Relaxed structures from a DFT study of an adlayer of C6H6 on Mo/N-terminated β-Mo2N(001)

They can include metastable forms and reference structures, such as a clean host or a free molecule. Learned potentials proposed many of the starting structures, and made any amorphous part.

A slab (C6H6Mo72N36), relaxed in rev-vdW-DF2 with the first 72 atoms held:
120
Lattice="12.0037 0 0 -3.0009 9.0027 0 0 0 30" pbc="T T F"
Mo 1.511 1.5 6
Mo 7.512 1.5 6
Mo -1.49 4.501 6
Mo 4.511 4.501 6
Mo 1.51 7.502 6
Mo 7.512 7.502 6
N 0.01 0 6.094
N 6.012 0 6.094
N 3.011 3.001 6.094
N 9.013 3.001 6.094
N 0.01 6.002 6.094
N 6.012 6.002 6.094
Mo 4.511 1.5 6.189
Mo 10.513 1.5 6.189
Mo 1.511 4.501 6.189
Mo 7.512 4.501 6.189
Mo -1.49 7.502 6.189
Mo 4.511 7.502 6.189
Mo 3.011 0 7.997
Mo 9.013 0 7.997
Mo 0.01 3.001 7.997
Mo 6.012 3.001 7.997
Mo 3.011 6.002 7.997
Mo 9.013 6.002 7.997
N 1.511 1.5 8.091
N 7.512 1.5 8.091
N -1.49 4.501 8.091
N 4.511 4.501 8.091
N 1.51 7.502 8.091
N 7.512 7.502 8.091
Mo 0.01 0 8.185
Mo 6.012 0 8.185
Mo 3.011 3.001 8.185
Mo 9.013 3.001 8.185
Mo 0.01 6.002 8.185
Mo 6.012 6.002 8.185
Mo 4.511 1.5 9.993
Mo 10.513 1.5 9.993
Mo 1.511 4.501 9.993
Mo 7.512 4.501 9.993
Mo -1.49 7.502 9.993
Mo 4.511 7.502 9.993
N 3.011 0 10.088
N 9.013 0 10.088
N 0.01 3.001 10.088
N 6.012 3.001 10.088
N 3.011 6.002 10.088
N 9.013 6.002 10.088
Mo 1.511 1.5 10.182
Mo 7.512 1.5 10.182
Mo -1.49 4.501 10.182
Mo 4.511 4.501 10.182
Mo 1.51 7.502 10.182
Mo 7.512 7.502 10.182
Mo 0.01 0 11.99
Mo 6.012 0 11.99
Mo 3.011 3.001 11.99
Mo 9.013 3.001 11.99
Mo 0.01 6.002 11.99
Mo 6.012 6.002 11.99
N 4.511 1.5 12.084
N 10.513 1.5 12.084
N 1.511 4.501 12.084
N 7.512 4.501 12.084
N -1.49 7.502 12.084
N 4.511 7.502 12.084
Mo 3.011 0 12.178
Mo 9.013 0 12.178
Mo 0.01 3.001 12.178
Mo 6.012 3.001 12.178
Mo 3.011 6.002 12.178
Mo 9.013 6.002 12.178
Mo 4.511 4.501 13.915
N 3.006 2.999 14.04
N 6.018 6.003 14.041
N 0.01 0 14.089
N 6.012 0 14.062
N 9.016 2.997 14.064
N 0.008 6.005 14.065
Mo 1.532 1.524 14.205
Mo 7.528 1.485 14.162
Mo -1.49 4.501 14.172
Mo 1.496 7.517 14.162
Mo 7.491 7.478 14.205
Mo 4.499 1.492 14.272
Mo 10.513 1.492 14.276
Mo 1.504 4.491 14.264
Mo 7.52 4.511 14.264
Mo -1.488 7.511 14.276
Mo 4.524 7.509 14.272
N 4.512 4.5 15.921
Mo 9.017 0.016 15.999
Mo -0.005 2.997 15.988
Mo 5.983 3.033 16.007
Mo 3.042 5.968 16.008
Mo 9.029 6.005 15.987
Mo 0.006 8.985 15.999
Mo 3.012 9.002 16.046
Mo 0.011 -0.001 16.081
Mo 2.976 2.967 16.107
Mo 9.012 2.999 16.053
Mo 0.012 6.003 16.054
Mo 6.048 6.035 16.107
N 7.523 1.484 16.34
N -1.49 4.501 16.346
N 1.501 7.517 16.34
N 1.484 1.482 16.391
N 7.541 7.519 16.391
C 5.551 3.443 18.168
C 3.476 5.551 18.169
C 4.117 3.115 18.29
C 3.127 4.124 18.293
C 5.9 4.87 18.293
C 4.91 5.879 18.292
H 3.856 2.131 18.686
H 6.224 2.759 18.701
H 2.135 3.88 18.683
H 6.892 5.115 18.682
H 2.802 6.235 18.704
H 5.17 6.863 18.69

A slab (C6H6Mo72N36), relaxed in rev-vdW-DF2 with the first 72 atoms held:
120
Lattice="12.0037 0 0 -3.0009 9.0027 0 0 0 30" pbc="T T F"
Mo 1.511 1.5 6
Mo 7.512 1.5 6
Mo -1.49 4.501 6
Mo 4.511 4.501 6
Mo 1.51 7.502 6
Mo 7.512 7.502 6
N 0.01 0 6.094
N 6.012 0 6.094
N 3.011 3.001 6.094
N 9.013 3.001 6.094
N 0.01 6.002 6.094
N 6.012 6.002 6.094
Mo 4.511 1.5 6.189
Mo 10.513 1.5 6.189
Mo 1.511 4.501 6.189
Mo 7.512 4.501 6.189
Mo -1.49 7.502 6.189
Mo 4.511 7.502 6.189
Mo 3.011 0 7.997
Mo 9.013 0 7.997
Mo 0.01 3.001 7.997
Mo 6.012 3.001 7.997
Mo 3.011 6.002 7.997
Mo 9.013 6.002 7.997
N 1.511 1.5 8.091
N 7.512 1.5 8.091
N -1.49 4.501 8.091
N 4.511 4.501 8.091
N 1.51 7.502 8.091
N 7.512 7.502 8.091
Mo 0.01 0 8.185
Mo 6.012 0 8.185
Mo 3.011 3.001 8.185
Mo 9.013 3.001 8.185
Mo 0.01 6.002 8.185
Mo 6.012 6.002 8.185
Mo 4.511 1.5 9.993
Mo 10.513 1.5 9.993
Mo 1.511 4.501 9.993
Mo 7.512 4.501 9.993
Mo -1.49 7.502 9.993
Mo 4.511 7.502 9.993
N 3.011 0 10.088
N 9.013 0 10.088
N 0.01 3.001 10.088
N 6.012 3.001 10.088
N 3.011 6.002 10.088
N 9.013 6.002 10.088
Mo 1.511 1.5 10.182
Mo 7.512 1.5 10.182
Mo -1.49 4.501 10.182
Mo 4.511 4.501 10.182
Mo 1.51 7.502 10.182
Mo 7.512 7.502 10.182
Mo 0.01 0 11.99
Mo 6.012 0 11.99
Mo 3.011 3.001 11.99
Mo 9.013 3.001 11.99
Mo 0.01 6.002 11.99
Mo 6.012 6.002 11.99
N 4.511 1.5 12.084
N 10.513 1.5 12.084
N 1.511 4.501 12.084
N 7.512 4.501 12.084
N -1.49 7.502 12.084
N 4.511 7.502 12.084
Mo 3.011 0 12.178
Mo 9.013 0 12.178
Mo 0.01 3.001 12.178
Mo 6.012 3.001 12.178
Mo 3.011 6.002 12.178
Mo 9.013 6.002 12.178
N 6.007 0.013 14.026
N 6.018 5.988 14.042
Mo 7.493 1.487 14.15
N 3.003 3.009 14.065
N 9.022 2.993 14.059
N 0.012 6.007 14.058
Mo 1.527 7.52 14.144
Mo 7.511 7.493 14.128
N -2.996 9 14.053
Mo 1.5 1.512 14.163
Mo -1.482 4.492 14.162
Mo 4.521 4.516 14.18
Mo 4.49 7.495 14.22
Mo 4.523 1.52 14.268
Mo 10.544 1.518 14.255
Mo 1.483 4.489 14.261
Mo 7.503 4.482 14.265
Mo -1.49 7.5 14.257
Mo 0.073 0.024 16.048
Mo 2.988 0.011 15.974
Mo 0.008 2.998 15.979
Mo 6.014 3.007 16.003
Mo 9.029 5.985 15.984
Mo 3.046 6.07 16.022
Mo 3.012 2.991 16.055
Mo 9.016 3.02 16.051
Mo -0.047 5.979 16.056
Mo 5.952 6.069 16.077
Mo 3.072 8.898 16.146
Mo 5.978 8.925 16.092
N 7.617 7.484 16.235
N 7.507 1.526 16.254
N 4.503 4.492 16.321
N 1.41 7.506 16.251
N 1.517 1.534 16.363
N -1.487 4.465 16.36
C 3.775 7.533 17.844
C 5.249 7.519 17.825
H 3.261 6.529 18.047
H 5.752 6.527 18.105
C 5.959 8.668 18.373
C 3.085 8.661 18.451
H 7.006 8.521 18.651
H 2.044 8.518 18.752
C 6.854 0.672 19.125
C 8.221 0.677 19.086
H 8.786 1.456 19.605
H 6.315 1.45 19.671

A slab (C6H6Mo72N36), relaxed in rev-vdW-DF2 with the first 72 atoms held:
120
Lattice="12.0037 0 0 -3.0009 9.0027 0 0 0 30" pbc="T T F"
Mo 1.511 1.5 6
Mo 7.512 1.5 6
Mo -1.49 4.501 6
Mo 4.511 4.501 6
Mo 1.51 7.502 6
Mo 7.512 7.502 6
N 0.01 0 6.094
N 6.012 0 6.094
N 3.011 3.001 6.094
N 9.013 3.001 6.094
N 0.01 6.002 6.094
N 6.012 6.002 6.094
Mo 4.511 1.5 6.189
Mo 10.513 1.5 6.189
Mo 1.511 4.501 6.189
Mo 7.512 4.501 6.189
Mo -1.49 7.502 6.189
Mo 4.511 7.502 6.189
Mo 3.011 0 7.997
Mo 9.013 0 7.997
Mo 0.01 3.001 7.997
Mo 6.012 3.001 7.997
Mo 3.011 6.002 7.997
Mo 9.013 6.002 7.997
N 1.511 1.5 8.091
N 7.512 1.5 8.091
N -1.49 4.501 8.091
N 4.511 4.501 8.091
N 1.51 7.502 8.091
N 7.512 7.502 8.091
Mo 0.01 0 8.185
Mo 6.012 0 8.185
Mo 3.011 3.001 8.185
Mo 9.013 3.001 8.185
Mo 0.01 6.002 8.185
Mo 6.012 6.002 8.185
Mo 4.511 1.5 9.993
Mo 10.513 1.5 9.993
Mo 1.511 4.501 9.993
Mo 7.512 4.501 9.993
Mo -1.49 7.502 9.993
Mo 4.511 7.502 9.993
N 3.011 0 10.088
N 9.013 0 10.088
N 0.01 3.001 10.088
N 6.012 3.001 10.088
N 3.011 6.002 10.088
N 9.013 6.002 10.088
Mo 1.511 1.5 10.182
Mo 7.512 1.5 10.182
Mo -1.49 4.501 10.182
Mo 4.511 4.501 10.182
Mo 1.51 7.502 10.182
Mo 7.512 7.502 10.182
Mo 0.01 0 11.99
Mo 6.012 0 11.99
Mo 3.011 3.001 11.99
Mo 9.013 3.001 11.99
Mo 0.01 6.002 11.99
Mo 6.012 6.002 11.99
N 4.511 1.5 12.084
N 10.513 1.5 12.084
N 1.511 4.501 12.084
N 7.512 4.501 12.084
N -1.49 7.502 12.084
N 4.511 7.502 12.084
Mo 3.011 0 12.178
Mo 9.013 0 12.178
Mo 0.01 3.001 12.178
Mo 6.012 3.001 12.178
Mo 3.011 6.002 12.178
Mo 9.013 6.002 12.178
N 3.014 2.998 14.033
N 0.007 6.004 14.033
N 0.003 0.002 14.059
Mo 1.519 1.507 14.13
N 9.011 3 14.056
Mo -1.483 4.516 14.133
Mo 4.504 4.487 14.134
N 6.013 6.003 14.056
Mo 1.502 7.495 14.13
N 3.017 9.001 14.059
Mo 7.517 1.492 14.161
Mo 7.508 7.511 14.161
Mo 4.491 1.503 14.279
Mo 10.493 1.485 14.259
Mo 1.51 4.501 14.28
Mo 7.512 4.501 14.259
Mo -1.47 7.5 14.279
Mo 4.532 7.518 14.259
Mo 3.011 0 15.983
Mo 6.017 0.05 16.049
Mo 9.013 0 15.975
Mo 0.037 3.032 16.015
Mo 6.031 3.002 15.975
Mo 8.973 2.989 16.049
Mo 2.983 5.971 16.015
Mo 6.051 6.014 16.049
Mo 8.993 6 15.975
Mo 9.007 8.953 16.049
Mo 2.983 3.031 16.117
Mo 0.037 5.971 16.117
N 1.503 1.451 16.232
N 4.579 4.49 16.235
N 10.446 4.513 16.235
N 1.518 7.552 16.232
N 7.523 1.488 16.357
N 7.502 7.514 16.356
C 0.469 3.445 18.209
C 2.55 5.558 18.209
C 1.901 3.148 18.411
C 2.869 4.134 18.414
C 0.151 4.869 18.415
C 1.119 5.855 18.411
H 2.178 2.138 18.727
H -0.205 2.759 18.739
H 3.885 3.872 18.724
H -0.865 5.131 18.725
H 3.224 6.244 18.74
H 0.842 6.865 18.726

A slab (C12H12Mo72N36), relaxed in rev-vdW-DF2 with the first 72 atoms held:
132
Lattice="12.0037 0 0 -3.0009 9.0027 0 0 0 30" pbc="T T F"
Mo 1.511 1.5 6
Mo 7.512 1.5 6
Mo -1.49 4.501 6
Mo 4.511 4.501 6
Mo 1.51 7.502 6
Mo 7.512 7.502 6
N 0.01 0 6.094
N 6.012 0 6.094
N 3.011 3.001 6.094
N 9.013 3.001 6.094
N 0.01 6.002 6.094
N 6.012 6.002 6.094
Mo 4.511 1.5 6.189
Mo 10.513 1.5 6.189
Mo 1.511 4.501 6.189
Mo 7.512 4.501 6.189
Mo -1.49 7.502 6.189
Mo 4.511 7.502 6.189
Mo 3.011 0 7.997
Mo 9.013 0 7.997
Mo 0.01 3.001 7.997
Mo 6.012 3.001 7.997
Mo 3.011 6.002 7.997
Mo 9.013 6.002 7.997
N 1.511 1.5 8.091
N 7.512 1.5 8.091
N -1.49 4.501 8.091
N 4.511 4.501 8.091
N 1.51 7.502 8.091
N 7.512 7.502 8.091
Mo 0.01 0 8.185
Mo 6.012 0 8.185
Mo 3.011 3.001 8.185
Mo 9.013 3.001 8.185
Mo 0.01 6.002 8.185
Mo 6.012 6.002 8.185
Mo 4.511 1.5 9.993
Mo 10.513 1.5 9.993
Mo 1.511 4.501 9.993
Mo 7.512 4.501 9.993
Mo -1.49 7.502 9.993
Mo 4.511 7.502 9.993
N 3.011 0 10.088
N 9.013 0 10.088
N 0.01 3.001 10.088
N 6.012 3.001 10.088
N 3.011 6.002 10.088
N 9.013 6.002 10.088
Mo 1.511 1.5 10.182
Mo 7.512 1.5 10.182
Mo -1.49 4.501 10.182
Mo 4.511 4.501 10.182
Mo 1.51 7.502 10.182
Mo 7.512 7.502 10.182
Mo 0.01 0 11.99
Mo 6.012 0 11.99
Mo 3.011 3.001 11.99
Mo 9.013 3.001 11.99
Mo 0.01 6.002 11.99
Mo 6.012 6.002 11.99
N 4.511 1.5 12.084
N 10.513 1.5 12.084
N 1.511 4.501 12.084
N 7.512 4.501 12.084
N -1.49 7.502 12.084
N 4.511 7.502 12.084
Mo 3.011 0 12.178
Mo 9.013 0 12.178
Mo 0.01 3.001 12.178
Mo 6.012 3.001 12.178
Mo 3.011 6.002 12.178
Mo 9.013 6.002 12.178
Mo 1.51 1.501 13.918
Mo 7.512 1.501 13.918
N 3.013 3.01 14.045
N 9.015 3.01 14.045
N -2.994 8.996 14.045
N 3.008 8.996 14.045
N 0.01 6.003 14.082
N 6.011 6.003 14.082
Mo 4.476 4.492 14.202
Mo 10.478 4.492 14.202
Mo 1.545 7.513 14.204
Mo 7.547 7.513 14.204
Mo 4.511 1.501 14.266
Mo 10.513 1.501 14.266
Mo 1.533 4.528 14.28
Mo 7.535 4.528 14.28
Mo -1.514 7.476 14.279
Mo 4.488 7.476 14.279
N 1.511 1.501 15.918
N 7.513 1.501 15.918
Mo 2.973 0.036 16.012
Mo 8.975 0.036 16.012
Mo 0.047 2.966 16.009
Mo 6.049 2.966 16.009
Mo 3.011 6.003 16.012
Mo 9.013 6.003 16.012
Mo 3.046 3.04 16.107
Mo 9.048 3.04 16.107
Mo 0.01 6.003 16.061
Mo 6.012 6.003 16.061
Mo 2.975 8.968 16.107
Mo 8.977 8.967 16.107
N -1.474 4.537 16.395
N 4.528 4.537 16.395
N 1.496 7.466 16.397
N 7.498 7.465 16.397
C 2.596 0.501 18.171
C 8.598 0.5 18.17
C 0.422 2.506 18.164
C 6.423 2.506 18.164
C 1.187 0.105 18.289
C 7.189 0.105 18.289
C 0.143 1.057 18.268
C 6.144 1.057 18.268
C 2.874 1.951 18.272
C 8.876 1.95 18.272
C 1.829 2.902 18.285
C 7.831 2.902 18.285
H 5.183 0.748 18.681
H 11.185 0.749 18.681
H 3.833 2.261 18.687
H 9.836 2.261 18.687
H -0.28 3.163 18.697
H 5.722 3.162 18.696
H 2.042 3.905 18.665
H 8.044 3.905 18.665
H -2.028 8.107 18.672
H 3.974 8.107 18.672
H 0.291 8.851 18.714
H 6.293 8.85 18.713

A slab (C12H12Mo72N36), relaxed in rev-vdW-DF2 with the first 72 atoms held:
132
Lattice="12.0037 0 0 -3.0009 9.0027 0 0 0 30" pbc="T T F"
Mo 1.511 1.5 6
Mo 7.512 1.5 6
Mo -1.49 4.501 6
Mo 4.511 4.501 6
Mo 1.51 7.502 6
Mo 7.512 7.502 6
N 0.01 0 6.094
N 6.012 0 6.094
N 3.011 3.001 6.094
N 9.013 3.001 6.094
N 0.01 6.002 6.094
N 6.012 6.002 6.094
Mo 4.511 1.5 6.189
Mo 10.513 1.5 6.189
Mo 1.511 4.501 6.189
Mo 7.512 4.501 6.189
Mo -1.49 7.502 6.189
Mo 4.511 7.502 6.189
Mo 3.011 0 7.997
Mo 9.013 0 7.997
Mo 0.01 3.001 7.997
Mo 6.012 3.001 7.997
Mo 3.011 6.002 7.997
Mo 9.013 6.002 7.997
N 1.511 1.5 8.091
N 7.512 1.5 8.091
N -1.49 4.501 8.091
N 4.511 4.501 8.091
N 1.51 7.502 8.091
N 7.512 7.502 8.091
Mo 0.01 0 8.185
Mo 6.012 0 8.185
Mo 3.011 3.001 8.185
Mo 9.013 3.001 8.185
Mo 0.01 6.002 8.185
Mo 6.012 6.002 8.185
Mo 4.511 1.5 9.993
Mo 10.513 1.5 9.993
Mo 1.511 4.501 9.993
Mo 7.512 4.501 9.993
Mo -1.49 7.502 9.993
Mo 4.511 7.502 9.993
N 3.011 0 10.088
N 9.013 0 10.088
N 0.01 3.001 10.088
N 6.012 3.001 10.088
N 3.011 6.002 10.088
N 9.013 6.002 10.088
Mo 1.511 1.5 10.182
Mo 7.512 1.5 10.182
Mo -1.49 4.501 10.182
Mo 4.511 4.501 10.182
Mo 1.51 7.502 10.182
Mo 7.512 7.502 10.182
Mo 0.01 0 11.99
Mo 6.012 0 11.99
Mo 3.011 3.001 11.99
Mo 9.013 3.001 11.99
Mo 0.01 6.002 11.99
Mo 6.012 6.002 11.99
N 4.511 1.5 12.084
N 10.513 1.5 12.084
N 1.511 4.501 12.084
N 7.512 4.501 12.084
N -1.49 7.502 12.084
N 4.511 7.502 12.084
Mo 3.011 0 12.178
Mo 9.013 0 12.178
Mo 0.01 3.001 12.178
Mo 6.012 3.001 12.178
Mo 3.011 6.002 12.178
Mo 9.013 6.002 12.178
Mo 4.504 4.514 13.918
N 3.004 2.997 14.024
N 9.012 3.007 14.027
N 6.012 6.018 14.036
N 6.012 0.011 14.056
N 0.017 6.002 14.059
N -2.985 8.991 14.068
Mo 1.534 1.512 14.174
Mo 7.539 1.508 14.155
Mo 10.487 1.484 14.227
Mo 1.513 4.491 14.245
Mo 10.505 4.476 14.165
Mo 1.507 7.507 14.159
Mo 7.497 7.492 14.217
Mo 4.492 1.489 14.27
Mo 7.53 4.528 14.265
Mo -1.496 7.489 14.272
Mo 4.501 7.499 14.269
N 4.521 4.524 15.922
Mo 9.043 0.082 16.027
Mo 5.972 3.041 15.993
Mo 0.02 6.009 16.046
Mo 3.044 5.972 16.002
Mo 9.032 6.006 16.005
Mo 0.012 8.954 15.993
Mo 2.969 8.978 16.042
Mo 11.956 0.072 16.099
Mo -0.035 2.915 16.107
Mo 2.996 3.009 16.09
Mo 6.065 6.024 16.102
Mo 9.071 2.904 16.155
N 1.595 1.455 16.296
N 7.419 1.488 16.274
N -1.491 4.526 16.268
N 1.508 7.481 16.354
N 7.532 7.519 16.369
C 9.763 1.548 17.861
C 11.231 1.508 17.851
H 11.723 0.515 18.139
H 9.232 0.557 18.066
C 5.479 3.401 18.166
C 3.59 5.671 18.17
C 4.017 3.189 18.265
C 3.125 4.289 18.278
C 5.943 4.787 18.302
C 5.049 5.881 18.285
C -0.049 2.654 18.385
C 9.087 2.701 18.445
H 2.102 4.139 18.623
H 3.674 2.241 18.689
H 0.99 2.471 18.67
H 6.073 2.656 18.708
H 6.964 4.948 18.657
H 2.968 6.411 18.69
H 5.394 6.839 18.687
H 8.05 2.567 18.753
C -0.769 3.676 19.105
C 9.869 3.696 19.135
H -0.194 4.442 19.633
H 9.342 4.479 19.686

A slab (C12H12Mo72N36), relaxed in rev-vdW-DF2 with the first 72 atoms held:
132
Lattice="12.0037 0 0 -3.0009 9.0027 0 0 0 30" pbc="T T F"
Mo 1.511 1.5 6
Mo 7.512 1.5 6
Mo -1.49 4.501 6
Mo 4.511 4.501 6
Mo 1.51 7.502 6
Mo 7.512 7.502 6
N 0.01 0 6.094
N 6.012 0 6.094
N 3.011 3.001 6.094
N 9.013 3.001 6.094
N 0.01 6.002 6.094
N 6.012 6.002 6.094
Mo 4.511 1.5 6.189
Mo 10.513 1.5 6.189
Mo 1.511 4.501 6.189
Mo 7.512 4.501 6.189
Mo -1.49 7.502 6.189
Mo 4.511 7.502 6.189
Mo 3.011 0 7.997
Mo 9.013 0 7.997
Mo 0.01 3.001 7.997
Mo 6.012 3.001 7.997
Mo 3.011 6.002 7.997
Mo 9.013 6.002 7.997
N 1.511 1.5 8.091
N 7.512 1.5 8.091
N -1.49 4.501 8.091
N 4.511 4.501 8.091
N 1.51 7.502 8.091
N 7.512 7.502 8.091
Mo 0.01 0 8.185
Mo 6.012 0 8.185
Mo 3.011 3.001 8.185
Mo 9.013 3.001 8.185
Mo 0.01 6.002 8.185
Mo 6.012 6.002 8.185
Mo 4.511 1.5 9.993
Mo 10.513 1.5 9.993
Mo 1.511 4.501 9.993
Mo 7.512 4.501 9.993
Mo -1.49 7.502 9.993
Mo 4.511 7.502 9.993
N 3.011 0 10.088
N 9.013 0 10.088
N 0.01 3.001 10.088
N 6.012 3.001 10.088
N 3.011 6.002 10.088
N 9.013 6.002 10.088
Mo 1.511 1.5 10.182
Mo 7.512 1.5 10.182
Mo -1.49 4.501 10.182
Mo 4.511 4.501 10.182
Mo 1.51 7.502 10.182
Mo 7.512 7.502 10.182
Mo 0.01 0 11.99
Mo 6.012 0 11.99
Mo 3.011 3.001 11.99
Mo 9.013 3.001 11.99
Mo 0.01 6.002 11.99
Mo 6.012 6.002 11.99
N 4.511 1.5 12.084
N 10.513 1.5 12.084
N 1.511 4.501 12.084
N 7.512 4.501 12.084
N -1.49 7.502 12.084
N 4.511 7.502 12.084
Mo 3.011 0 12.178
Mo 9.013 0 12.178
Mo 0.01 3.001 12.178
Mo 6.012 3.001 12.178
Mo 3.011 6.002 12.178
Mo 9.013 6.002 12.178
Mo 1.503 7.513 13.921
N 6.013 0.006 14.032
N 0.005 5.997 14.027
N 6.013 6 14.033
N 0.015 0.006 14.058
N 3.01 3.003 14.056
N 9.014 2.999 14.054
Mo 4.529 4.506 14.149
Mo 7.508 7.495 14.132
Mo 1.501 1.507 14.158
Mo 7.502 1.486 14.172
Mo -1.477 4.508 14.174
Mo -1.479 7.505 14.25
Mo 4.5 1.485 14.265
Mo 10.498 1.514 14.292
Mo 1.494 4.488 14.269
Mo 7.51 4.496 14.291
Mo 4.545 7.511 14.27
N 1.508 7.503 15.926
Mo 0.024 0.038 16.042
Mo 9.036 0.006 15.986
Mo 0.017 2.975 15.993
Mo 2.988 2.984 16.037
Mo 6.038 3.04 16.026
Mo 2.973 6.027 15.994
Mo 8.975 5.972 16.02
Mo 0.043 8.967 16.011
Mo 8.984 3.029 16.138
Mo -0.013 5.987 16.091
Mo 6.035 5.972 16.111
Mo 3.055 8.989 16.096
N 7.52 7.547 16.233
N 7.536 1.47 16.289
N -1.452 4.467 16.289
N 4.455 4.496 16.264
N 1.513 1.504 16.352
C 6.456 3.483 18.224
C 8.54 5.585 18.222
C 2.508 6.371 18.165
C 0.536 8.579 18.167
C 1.056 6.112 18.273
C 0.121 7.173 18.285
C 2.923 7.776 18.294
C 1.988 8.839 18.276
C 6.14 4.91 18.427
C 7.11 5.891 18.423
C 7.882 3.182 18.456
C 8.852 4.165 18.459
H 2.899 0.288 18.709
H 5.301 0.799 18.687
H 0.747 5.145 18.68
H 5.127 5.172 18.735
H 3.133 5.654 18.712
H 6.839 6.905 18.73
H -0.887 6.977 18.655
H 3.931 7.972 18.667
H 8.155 2.176 18.785
H 5.772 2.81 18.76
H 9.863 3.903 18.781
H 9.209 6.275 18.758

A slab (C12H12Mo72N36), relaxed in rev-vdW-DF2 with the first 72 atoms held:
132
Lattice="12.0037 0 0 -3.0009 9.0027 0 0 0 30" pbc="T T F"
Mo 1.511 1.5 6
Mo 7.512 1.5 6
Mo -1.49 4.501 6
Mo 4.511 4.501 6
Mo 1.51 7.502 6
Mo 7.512 7.502 6
N 0.01 0 6.094
N 6.012 0 6.094
N 3.011 3.001 6.094
N 9.013 3.001 6.094
N 0.01 6.002 6.094
N 6.012 6.002 6.094
Mo 4.511 1.5 6.189
Mo 10.513 1.5 6.189
Mo 1.511 4.501 6.189
Mo 7.512 4.501 6.189
Mo -1.49 7.502 6.189
Mo 4.511 7.502 6.189
Mo 3.011 0 7.997
Mo 9.013 0 7.997
Mo 0.01 3.001 7.997
Mo 6.012 3.001 7.997
Mo 3.011 6.002 7.997
Mo 9.013 6.002 7.997
N 1.511 1.5 8.091
N 7.512 1.5 8.091
N -1.49 4.501 8.091
N 4.511 4.501 8.091
N 1.51 7.502 8.091
N 7.512 7.502 8.091
Mo 0.01 0 8.185
Mo 6.012 0 8.185
Mo 3.011 3.001 8.185
Mo 9.013 3.001 8.185
Mo 0.01 6.002 8.185
Mo 6.012 6.002 8.185
Mo 4.511 1.5 9.993
Mo 10.513 1.5 9.993
Mo 1.511 4.501 9.993
Mo 7.512 4.501 9.993
Mo -1.49 7.502 9.993
Mo 4.511 7.502 9.993
N 3.011 0 10.088
N 9.013 0 10.088
N 0.01 3.001 10.088
N 6.012 3.001 10.088
N 3.011 6.002 10.088
N 9.013 6.002 10.088
Mo 1.511 1.5 10.182
Mo 7.512 1.5 10.182
Mo -1.49 4.501 10.182
Mo 4.511 4.501 10.182
Mo 1.51 7.502 10.182
Mo 7.512 7.502 10.182
Mo 0.01 0 11.99
Mo 6.012 0 11.99
Mo 3.011 3.001 11.99
Mo 9.013 3.001 11.99
Mo 0.01 6.002 11.99
Mo 6.012 6.002 11.99
N 4.511 1.5 12.084
N 10.513 1.5 12.084
N 1.511 4.501 12.084
N 7.512 4.501 12.084
N -1.49 7.502 12.084
N 4.511 7.502 12.084
Mo 3.011 0 12.178
Mo 9.013 0 12.178
Mo 0.01 3.001 12.178
Mo 6.012 3.001 12.178
Mo 3.011 6.002 12.178
Mo 9.013 6.002 12.178
Mo 7.522 1.486 13.919
N 3.018 2.991 14.043
N 9.021 3.009 14.022
N 0.006 6.011 14.049
N 3.008 8.986 14.032
N 0.001 0.006 14.063
N 6.004 5.997 14.053
Mo 1.52 1.515 14.182
Mo -1.498 4.501 14.179
Mo 1.49 4.504 14.232
Mo 4.492 4.509 14.15
Mo 1.518 7.498 14.211
Mo 7.515 7.5 14.156
Mo 4.494 1.466 14.272
Mo 10.491 1.502 14.261
Mo 7.527 4.52 14.252
Mo -1.483 7.514 14.271
Mo 4.511 7.501 14.256
N 7.51 1.484 15.923
Mo 8.989 0.04 16.002
Mo 6.045 2.959 15.999
Mo 0.054 3.064 16.01
Mo 6.047 6.038 16.035
Mo 9.01 6.05 15.979
Mo -2.991 9 16.047
Mo 0.005 9 16.008
Mo 8.982 3.046 16.087
Mo 2.939 3.057 16.073
Mo 2.97 5.903 16.132
Mo 2.996 8.967 16.096
Mo 0.066 5.884 16.185
N 1.502 1.482 16.326
N 4.609 4.492 16.272
N 10.436 4.523 16.3
N 1.481 7.502 16.337
N 7.527 7.523 16.352
C 0.773 4.474 17.84
C 2.247 4.465 17.841
H 0.272 3.458 18.022
H 2.743 3.465 18.108
C 8.646 0.57 18.163
C 6.391 2.489 18.174
C 7.256 0.127 18.285
C 6.169 1.03 18.284
C 8.872 2.028 18.273
C 7.786 2.934 18.292
C 2.941 5.601 18.436
C 0.059 5.577 18.475
H 4.085 8.104 18.608
H 5.214 0.686 18.693
H 9.831 2.362 18.677
H 5.662 3.112 18.709
H 7.96 3.951 18.651
H 3.988 5.449 18.712
H 6.374 8.948 18.696
H -0.981 5.408 18.763
C 0.814 6.536 19.238
C 2.179 6.541 19.225
H 0.266 7.258 19.847
H 2.718 7.258 19.846
